Relaxed structures: P6/mmm YbSi2(10-11) on Pm-3m SrTl(100)

3 cells of YbSi2(10-11) on 4 of SrTl(100), with [01-1-1] along [010]; the film is strained by +4.9% and −4.9% in the plane and +0.5% along its normal. The learned potential PET-MAD placed the film on the substrate, for up to three pairs of terminations. DFT then relaxed up to 6 Å on each side of the interface, with the rest of the substrate held and the rest of the film rigid, and the same atoms of each slab alone.

The interface (30 Si, 12 Sr, 12 Tl and 15 Yb atoms), relaxed in r2SCAN+rVV10:
69
Lattice="8.0661 0 0 0 8.0661 0 0 0 38.4" pbc="T T F"
Sr 0.002 4.031 7.248
Sr 4.035 4.031 7.248
Sr 0.002 8.064 7.248
Sr 4.035 8.064 7.248
Tl 2.018 2.018 9.084
Tl 6.051 2.018 9.084
Tl 2.018 6.052 9.084
Tl 6.051 6.052 9.084
Sr 0 0 11.217
Sr 4.033 0 11.217
Sr 0 4.033 11.217
Sr 4.033 4.033 11.217
Tl 5.842 6.179 13.304
Tl 5.833 1.841 13.399
Tl 2.293 6.232 13.411
Tl 2.275 1.787 13.498
Sr 0.033 4.058 14.819
Sr 8.018 7.989 15.24
Sr 4.103 4.061 15.482
Sr 4.104 0.025 16.585
Tl 1.717 2.204 16.968
Tl 6.551 2.41 17.237
Tl 6.413 5.766 17.156
Tl 1.674 5.687 17.296
Si 1.674 0.032 19.214
Si 4.324 2.644 19.191
Si 7.066 5.313 19.708
Yb 6.817 0.173 19.786
Yb 4.132 5.577 19.801
Si 3.873 0.454 19.933
Yb 1.377 2.973 19.868
Si 6.485 3.118 20.12
Si 1.186 5.937 20.142
Si 4.594 7.795 22.1
Si 7.313 2.36 22.17
Si 1.965 5.078 22.168
Yb 4.383 2.618 22.409
Yb 1.705 8.015 22.409
Yb 7.107 5.288 22.538
Si 6.819 0.155 22.687
Si 1.454 2.874 22.712
Si 4.17 5.571 22.689
Si 2.225 2.095 24.766
Si 4.913 4.784 24.766
Si 7.602 7.473 24.766
Yb 7.338 2.358 25.086
Yb 1.961 5.046 25.086
Yb 4.65 7.735 25.086
Si 4.39 2.619 25.409
Si 7.079 5.308 25.409
Si 1.701 7.997 25.409
Si 5.05 1.963 27.57
Si 7.738 4.651 27.57
Si 2.361 7.34 27.57
Yb 2.106 2.218 27.84
Yb 4.794 4.906 27.84
Yb 7.483 7.595 27.84
Si 7.249 2.452 28.138
Si 1.872 5.141 28.138
Si 4.561 7.829 28.138
Si 7.938 1.766 30.328
Si 2.561 4.454 30.328
Si 5.249 7.143 30.328
Yb 4.949 2.065 30.578
Yb 7.638 4.754 30.578
Yb 2.26 7.443 30.578
Si 1.999 2.328 30.996
Si 4.688 5.017 30.996
Si 7.376 7.705 30.996

The strained slab of P6/mmm YbSi2(10-11) alone (30 Si and 15 Yb atoms), relaxed in r2SCAN+rVV10:
45
Lattice="8.0661 0 0 0 8.0661 0 0 0 25.6" pbc="T T F"
Si 1.5 0.125 7.093
Si 4.189 2.813 7.093
Si 6.878 5.502 7.093
Yb 6.663 0.339 7.541
Yb 1.286 3.028 7.541
Yb 3.975 5.716 7.541
Si 3.72 0.594 7.585
Si 6.409 3.282 7.584
Si 1.031 5.971 7.585
Si 7.078 2.612 9.841
Si 1.701 5.301 9.841
Si 4.389 7.99 9.841
Yb 1.484 0.141 10.153
Yb 4.173 2.829 10.153
Yb 6.861 5.518 10.153
Si 6.605 0.396 10.399
Si 1.228 3.085 10.399
Si 3.917 5.774 10.399
Si 1.964 2.349 12.486
Si 4.653 5.037 12.486
Si 7.341 7.726 12.486
Yb 7.078 2.611 12.806
Yb 1.7 5.3 12.806
Yb 4.389 7.989 12.806
Si 1.44 0.184 13.13
Si 4.129 2.873 13.13
Si 6.818 5.562 13.13
Si 4.789 2.216 15.29
Si 7.478 4.905 15.29
Si 2.1 7.594 15.29
Yb 1.845 2.471 15.56
Yb 4.534 5.16 15.56
Yb 7.222 7.849 15.56
Si 4.3 0.017 15.859
Si 6.989 2.705 15.859
Si 1.611 5.394 15.859
Si 7.677 2.019 18.048
Si 2.3 4.708 18.048
Si 4.989 7.396 18.048
Yb 4.688 2.319 18.299
Yb 7.377 5.008 18.299
Yb 2 7.696 18.299
Si 1.738 2.582 18.716
Si 4.427 5.27 18.716
Si 7.116 7.959 18.716

The interface (30 Si, 12 Sr, 12 Tl and 15 Yb atoms), relaxed in r2SCAN+rVV10:
69
Lattice="8.0661 0 0 0 8.0661 0 0 0 38.4" pbc="T T F"
Tl 2.025 2.014 6.962
Tl 6.058 2.014 6.962
Tl 2.025 6.046 6.962
Tl 6.058 6.046 6.962
Sr 0.006 0.001 8.92
Sr 4.039 0.001 8.92
Sr 0.006 4.034 8.92
Sr 4.039 4.034 8.92
Tl 2.021 2.018 10.874
Tl 6.054 2.018 10.874
Tl 2.021 6.051 10.874
Tl 6.054 6.051 10.874
Sr 8.058 0.019 12.928
Sr 4.064 4.013 12.945
Sr 4.008 0.017 12.979
Sr 8.058 4.068 12.976
Tl 2.027 6.043 14.902
Tl 6.121 1.962 14.977
Tl 1.932 2.07 15.066
Tl 6.018 6.149 15.067
Sr 3.874 4.214 16.896
Sr 0.26 7.826 17.022
Sr 4.185 0.283 17.14
Sr 7.799 3.902 17.144
Si 5.168 2.944 19.517
Si 2.272 0.27 19.726
Si 7.849 5.835 19.724
Si 2.135 5.983 19.703
Yb 2.235 3.111 20.202
Yb 5.007 5.875 20.199
Yb 7.431 0.682 20.297
Si 4.522 0.791 20.278
Si 7.32 3.591 20.284
Si 2.602 5.513 22.209
Si 5.292 0.092 22.447
Si 8.023 2.821 22.45
Yb 5.104 3.01 22.694
Yb 2.371 0.366 22.754
Yb 7.75 5.743 22.754
Si 2.164 3.345 23.026
Si 4.771 5.949 23.025
Si 7.474 0.639 23.072
Si 2.934 2.493 25.059
Si 5.623 5.182 25.059
Si 0.245 7.87 25.059
Yb 5.359 0.067 25.379
Yb 8.048 2.755 25.379
Yb 2.67 5.444 25.379
Si 2.41 0.328 25.703
Si 5.099 3.017 25.703
Si 7.788 5.706 25.703
Si 5.759 2.36 27.863
Si 0.382 5.049 27.863
Si 3.07 7.738 27.863
Yb 2.815 2.615 28.133
Yb 5.504 5.304 28.133
Yb 0.126 7.993 28.133
Si 5.27 0.161 28.432
Si 7.959 2.85 28.432
Si 2.581 5.538 28.432
Si 0.581 2.163 30.621
Si 3.27 4.852 30.621
Si 5.959 7.541 30.621
Yb 5.658 2.463 30.872
Yb 0.281 5.152 30.872
Yb 2.97 7.84 30.872
Si 0.02 0.037 31.289
Si 2.708 2.726 31.289
Si 5.397 5.415 31.289
